Relaxed surfaces of Cu3PSe3S (Cm)

Miller indices refer to the conventional cell with roughly a = 7.7 Å, b = 7.8 Å, c = 6.6 Å, beta = 125.1°. A slab's termination, or an adsorbate's site, needn't be the most stable one. Unless it was free, the lattice is the bulk crystal's, which may come from another functional.

A (010) slab (9 Cu, 3 P, 3 S and 9 Se atoms), relaxed in r2SCAN+rVV10:
24
Lattice="6.4974 0 0 -2.1168 6.2032 0 0 0 25.4831" pbc="T T F"
Se 5.602 0.848 7.014
Cu 3.584 0.399 7.86
Se 4.533 4.004 8.642
P 6.445 0.06 8.868
S 1.893 0.941 8.978
Cu 2.545 3.097 9.439
Cu 3.142 0.171 10.667
Se 5.42 0.778 10.773
Cu 5.101 3.166 10.785
Se 0.954 3.973 10.935
Se 2.188 0.964 12.742
P 2.106 3.246 12.742
S 4.166 3.825 12.742
Cu 4.377 6.099 12.742
Se 0.954 3.973 14.548
Se 5.42 0.778 14.71
Cu 5.101 3.166 14.698
Cu 3.142 0.171 14.817
Cu 2.545 3.097 16.044
S 1.893 0.941 16.505
P 6.445 0.06 16.615
Se 4.533 4.004 16.841
Cu 3.584 0.399 17.623
Se 5.602 0.848 18.469

A (10-1) slab (12 Cu, 4 P, 4 S and 12 Se atoms), relaxed in r2SCAN+rVV10 with the first 16 atoms held:
32
Lattice="6.5544 0 0 0 7.6601 0 0 0 24.3229" pbc="T T F"
P 6.44 3.83 10.145
Cu 6.553 0 10.219
Cu 3.128 1.8 10.252
Cu 3.128 5.86 10.252
Se 2.049 3.83 10.866
Se 5.396 1.989 10.953
Se 5.396 5.672 10.953
S 2.111 0 11.104
P 2.114 0 13.219
Cu 5.356 2.03 13.327
Cu 2.227 3.83 13.294
Cu 5.356 5.63 13.327
Se 4.277 0 13.941
Se 1.07 1.841 14.028
Se 1.07 5.819 14.028
S 4.339 3.83 14.178
P 4.182 0 6.767
Cu 0.914 1.925 7.639
Cu 4.316 3.83 7.647
Cu 0.914 5.735 7.639
Se 6.264 0 7.748
Se 3.188 1.807 7.822
Se 3.188 5.854 7.822
S 6.485 3.83 8.018
P 4.341 3.83 16.312
Cu 4.498 0 16.421
Cu 1.034 1.77 16.469
Cu 1.034 5.89 16.469
Se 6.46 3.83 17.079
S 6.537 0 17.227
Se 3.331 2.018 17.186
Se 3.331 5.642 17.186

A (10-1) slab (12 Cu, 4 P, 4 S and 12 Se atoms), relaxed in r2SCAN+rVV10 with the first 16 atoms held:
32
Lattice="6.5544 0 0 0 7.6601 0 0 0 24.3229" pbc="T T F"
P 6.44 3.83 10.145
Cu 6.553 0 10.219
Cu 3.128 1.8 10.252
Cu 3.128 5.86 10.252
Se 2.049 3.83 10.866
Se 5.396 1.989 10.953
Se 5.396 5.672 10.953
S 2.111 0 11.104
P 2.114 0 13.219
Cu 5.356 2.03 13.327
Cu 2.227 3.83 13.294
Cu 5.356 5.63 13.327
Se 4.277 0 13.941
Se 1.07 1.841 14.028
Se 1.07 5.819 14.028
S 4.339 3.83 14.178
P 4.179 0 6.775
Cu 0.911 1.924 7.642
Cu 0.911 5.736 7.642
Cu 4.316 3.83 7.652
Se 6.259 0 7.751
Se 3.184 1.808 7.824
Se 3.184 5.852 7.824
S 6.483 3.83 8.021
P 4.341 3.83 16.318
Cu 4.49 0 16.41
Cu 1.043 1.798 16.456
Cu 1.043 5.862 16.456
S 0.002 0 17.129
Se 6.459 3.83 17.078
Se 3.333 2.018 17.186
Se 3.333 5.643 17.186

A (130) slab (15 Cu, 5 P, 5 S and 15 Se atoms), relaxed in r2SCAN+rVV10 with the first 14 atoms held:
40
Lattice="6.4974 0 0 0.0735 10.0622 0 0 0 25.5642" pbc="T T F"
Cu 3.261 9.416 10.715
S 4.244 3.63 11.15
P 2.243 2.996 11.411
Se 3.331 7.293 11.792
Cu 1.071 6.636 12.108
Se 2.259 0.887 12.279
Cu 0.019 0.007 12.641
Se 1.14 4.369 12.837
Cu 5.378 3.68 13.076
S 6.435 7.956 13.511
P 4.433 7.322 13.772
Se 5.447 1.557 14.154
Cu 3.188 0.899 14.469
Se 4.449 5.213 14.64
Se 5.319 8.603 7.29
Se 4.213 2.642 7.52
Se 3.847 5.188 7.739
Cu 3.441 7.55 8.449
Cu 2.506 1.448 8.519
S 2.062 9.336 8.714
Cu 1.913 5.444 8.924
P 6.529 8.719 9.064
Se 1.059 3.118 9.49
Cu 5.195 2.232 9.577
Se 0.151 6.59 9.941
Cu 4.238 5.725 10.078
Se 5.458 0.077 10.538
Cu 2.182 4.321 15.021
Se 3.27 8.681 15.142
Cu 0.924 8.109 15.533
S 2.035 2.17 15.869
P 6.506 1.577 16.168
Se 1.106 5.947 16.488
Cu 4.798 8.36 16.902
Cu 5.356 5.153 16.958
Cu 3.364 3.403 17.178
Se 0.236 9.637 17.203
Se 5.579 2.872 17.742
P 2.695 5.353 17.994
S 4.271 6.675 18.253

A (100) slab (24 Cu, 8 P, 8 S and 24 Se atoms), relaxed in r2SCAN+rVV10 with the first 18 atoms held:
64
Lattice="7.6601 0 0 0 12.9947 0 0 0 26.5463" pbc="T T F"
Cu 3.83 2.172 11.123
Cu 3.83 8.669 11.123
Se 0 2.122 13.273
Se 0 8.619 13.273
S 3.83 2.327 13.409
Se 1.989 5.431 13.367
Se 5.672 5.431 13.367
S 3.83 8.824 13.409
Se 1.989 11.928 13.367
Se 5.672 11.928 13.367
Cu 2.03 1.193 14.096
Cu 5.63 1.193 14.096
P 3.83 4.328 14.094
Cu 2.03 7.69 14.096
Cu 5.63 7.69 14.096
P 3.83 10.825 14.094
Cu 0 4.362 14.225
Cu 0 10.859 14.225
Se 0 4.197 6.939
Se 2.034 0.905 6.963
Se 5.626 0.905 6.963
Se 2.039 7.306 7.055
Se 5.621 7.306 7.055
S 3.83 10.909 7.128
S 3.83 4.318 7.313
Cu 1.918 3.17 7.793
Cu 5.742 3.17 7.793
P 3.83 6.284 7.933
P 3.83 12.885 7.895
Cu 0 6.276 7.993
Cu 2.501 9.399 8.037
Cu 5.159 9.399 8.037
Cu 0 0.607 8.122
Se 1.84 3.209 10.232
Se 5.82 3.209 10.232
Se 3.83 6.423 10.226
Se 3.83 12.926 10.182
S 0 0.164 10.327
S 0 6.607 10.289
Se 1.821 9.74 10.251
Se 5.839 9.74 10.251
P 0 2.157 11.006
Cu 1.797 5.458 10.979
Cu 5.863 5.458 10.979
P 0 8.596 10.986
Cu 1.799 12.001 10.975
Cu 5.861 12.001 10.975
Se 3.83 4.271 16.398
Se 3.83 10.777 16.401
Se 1.794 1.13 16.528
Se 5.866 1.13 16.528
S 0 4.626 16.484
Se 1.82 7.645 16.522
Se 5.841 7.645 16.522
S 0 11.149 16.492
Cu 3.83 0.072 16.697
Cu 1.725 3.388 16.727
Cu 5.935 3.388 16.727
Cu 3.83 6.554 16.708
Cu 1.718 9.899 16.721
Cu 5.942 9.899 16.721
P 0 6.531 17.436
P 0 0.027 17.501
Se 0 6.444 19.498

A (10-1) slab (24 Cu, 8 P, 8 S and 24 Se atoms), relaxed in r2SCAN+rVV10 with the first 24 atoms held:
64
Lattice="7.6601 0 0 0 13.1088 0 0 0 26.4384" pbc="T T F"
Cu 0 2.1 12.334
P 3.83 2.212 12.26
Cu 0 8.654 12.334
P 3.83 8.767 12.26
Cu 1.8 5.525 12.368
Cu 5.86 5.525 12.368
Cu 1.8 12.079 12.368
Cu 5.86 12.079 12.368
Se 3.83 0.049 12.982
Se 3.83 6.603 12.982
Se 1.989 3.257 13.069
Se 5.672 3.257 13.069
Se 1.989 9.811 13.069
Se 5.672 9.811 13.069
S 0 6.541 13.219
S 0 13.096 13.219
P 0 6.539 15.335
P 0 13.093 15.335
Cu 2.03 3.297 15.443
Cu 5.63 3.297 15.443
Cu 3.83 6.426 15.409
Cu 2.03 9.851 15.443
Cu 5.63 9.851 15.443
Cu 3.83 12.981 15.409
S 0 4.507 7.038
P 0 11.028 8.881
P 0 4.479 8.953
Cu 1.932 1.18 9.739
Cu 5.728 1.18 9.739
Cu 1.927 7.756 9.732
Cu 5.733 7.756 9.732
Cu 3.83 4.328 9.756
Cu 3.83 10.897 9.758
Se 0 2.363 9.874
Se 1.834 5.49 9.948
Se 5.826 5.49 9.948
Se 0 8.95 9.867
Se 1.805 12.02 9.94
Se 5.855 12.02 9.94
S 3.83 2.165 10.133
S 3.83 8.732 10.134
Se 0 10.952 16.038
Se 0 4.384 16.068
Se 1.841 1.011 16.165
Se 5.819 1.011 16.165
Se 1.835 7.602 16.15
Se 5.826 7.602 16.15
S 3.83 4.303 16.271
S 3.83 10.867 16.305
Cu 2.472 7.158 18.339
Cu 5.188 7.158 18.339
Cu 0 11.606 18.319
P 3.83 4.103 18.407
P 3.83 10.84 18.434
Cu 0 4.004 18.493
Cu 1.63 0.948 18.589
Cu 6.03 0.948 18.589
Se 3.83 1.976 19.033
Se 2.045 5.082 19.333
Se 5.616 5.082 19.333
Se 3.83 8.734 19.363
Se 2.049 11.823 19.429
Se 5.611 11.823 19.429
S 0 2.057 19.538

A (130) slab (15 Cu, 5 P, 5 S and 15 Se atoms), relaxed in r2SCAN+rVV10 with the first 16 atoms held:
40
Lattice="6.4974 0 0 0.0735 10.0622 0 0 0 26.3808" pbc="T T F"
Se 1.14 5.883 10.944
Cu 5.378 5.225 11.259
Se 0.142 9.539 11.43
Cu 4.399 8.659 11.792
Se 5.447 2.959 11.988
Cu 3.188 2.27 12.227
S 4.244 6.546 12.662
P 2.243 5.912 12.923
Se 3.257 0.147 13.305
Cu 1.071 9.551 13.62
Se 2.259 3.803 13.791
Cu 6.516 2.923 14.154
Se 1.14 7.285 14.349
Cu 5.378 6.596 14.588
S 6.361 0.81 15.023
P 4.36 0.176 15.284
S 6.329 7.592 7.844
P 4.272 7.08 8.055
Cu 6.009 9.668 8.177
Se 5.576 1.792 8.576
Se 4.526 5.031 9.001
Cu 3.629 0.689 9.335
Se 3.294 8.507 9.647
Cu 0.952 8.017 9.752
Cu 2.549 4.292 9.953
S 2.135 2.138 10.218
P 0.093 1.602 10.577
Se 5.432 4.438 15.642
Cu 3.241 3.617 16.008
Se 4.429 8.112 16.142
Cu 2.114 7.452 16.721
Se 3.233 1.395 16.779
Cu 0.924 0.455 16.983
S 1.988 5.166 17.061
P 0.088 4.386 17.642
Cu 6.154 8.044 17.691
Cu 3.6 5.618 18.355
Se 0.176 2.456 18.53
Se 1.565 8.891 18.519
Se 5.72 6.012 19.003

A (001) slab (9 Cu, 3 P, 3 S and 9 Se atoms), relaxed in r2SCAN+rVV10 with the first 10 atoms held:
24
Lattice="5.3932 0 0 -0.0468 5.393 0 0 0 30.0622" pbc="T T F"
Cu 2.578 0.044 12.377
Cu 0.021 2.578 12.377
Se 4.049 1.259 13.803
Se 1.224 4.059 13.803
P 5.28 5.326 15.123
Cu 2.696 2.719 15.171
S 4.073 4.108 16.362
Se 1.239 1.249 16.451
Cu 5.286 2.775 17.685
Cu 2.729 5.31 17.685
Cu 2.467 5.331 8.192
Se 4.014 1.533 8.44
Se 1.111 3.619 8.433
Cu -0.019 5.369 9.728
P 2.582 2.601 9.835
S 1.365 1.355 11.055
Se 3.882 3.939 11.14
Se 3.977 1.384 19.106
Se 1.36 4.011 19.113
P 2.62 2.65 20.428
Cu 5.385 0.007 20.579
S 1.298 1.615 21.681
Se 4.045 3.733 21.859
Cu 2.671 0.041 21.957

A (110) slab (30 Cu, 10 P, 10 S and 30 Se atoms), relaxed in r2SCAN+rVV10 with the first 32 atoms held:
80
Lattice="6.4974 0 0 -2.1168 9.8568 0 0 0 38.2436" pbc="T T F"
Se 1.067 1.048 14.794
Se 3.257 5.977 14.794
Cu 5.305 0.558 15.334
Cu 0.998 5.486 15.334
Se 4.376 2.653 15.972
Se 0.068 7.581 15.972
Cu 2.136 2.054 16.711
Cu 4.326 6.983 16.711
Se 1.067 4.139 17.297
Se 3.257 9.068 17.297
Cu 5.305 3.713 17.888
Cu 0.998 8.641 17.888
S 1.98 0.616 18.487
S 4.171 5.544 18.487
P -0.021 0.184 19.02
P 2.169 5.113 19.02
Se 5.374 2.073 19.614
Se 1.067 7.001 19.614
Cu 3.114 1.583 20.154
Cu -1.193 6.511 20.154
Se 2.185 3.678 20.793
Se 4.376 8.606 20.793
Cu -0.055 3.079 21.532
Cu 2.136 8.007 21.532
Se 3.184 0.235 22.117
Se 5.374 5.164 22.117
Cu 3.114 4.738 22.709
Cu -1.193 9.666 22.709
S -0.21 1.641 23.308
S 1.98 6.569 23.308
P 4.286 1.209 23.841
P -0.021 6.137 23.841
Se 5.498 2.483 7.519
Se 1.249 7.143 7.543
Cu 5.966 0.356 8.036
Cu 3.553 1.858 8.722
S 2.046 3.496 8.723
Cu -0.713 6.739 8.695
S 4.205 8.259 8.787
P 2.168 7.883 9.346
P 0.13 3.106 9.386
Se 1.124 9.833 10.027
Se -1.05 4.929 10.078
Cu 3.154 4.382 10.434
Cu -1.183 9.369 10.389
Se 0.074 1.611 11.129
Se 2.266 6.491 11.155
Cu 4.329 1.029 11.894
Cu 0.033 5.986 11.939
Se 3.255 3.108 12.473
Se -1.054 8.067 12.457
Cu 3.187 7.602 13.049
Cu 0.99 2.672 13.056
S -0.133 4.507 13.679
S 2.061 9.436 13.67
P 4.356 4.086 14.2
P 0.051 9.018 14.194
Se 3.161 3.087 24.415
Se -1.142 8.027 24.422
Cu 0.915 2.578 24.998
Cu 3.096 7.542 24.992
Se -0.013 4.688 25.602
Se 2.21 9.645 25.646
Cu 4.247 4.134 26.307
Cu -0.049 9.095 26.319
Se 3.079 6.137 26.905
Se 0.967 1.29 26.995
Cu 0.854 5.621 27.647
Cu 5.288 0.666 27.751
S 4.152 2.615 27.99
S -0.319 7.517 27.959
P 2.159 2.356 28.655
P 4.222 7.001 28.662
Cu 5.321 4.026 29.157
Cu 0.552 8.987 29.281
Se 2.947 8.791 29.381
Se 1.107 4.148 29.475
Cu 0.342 0.182 29.962
Se 4.374 5.769 30.415
Se 2.339 1.069 30.518
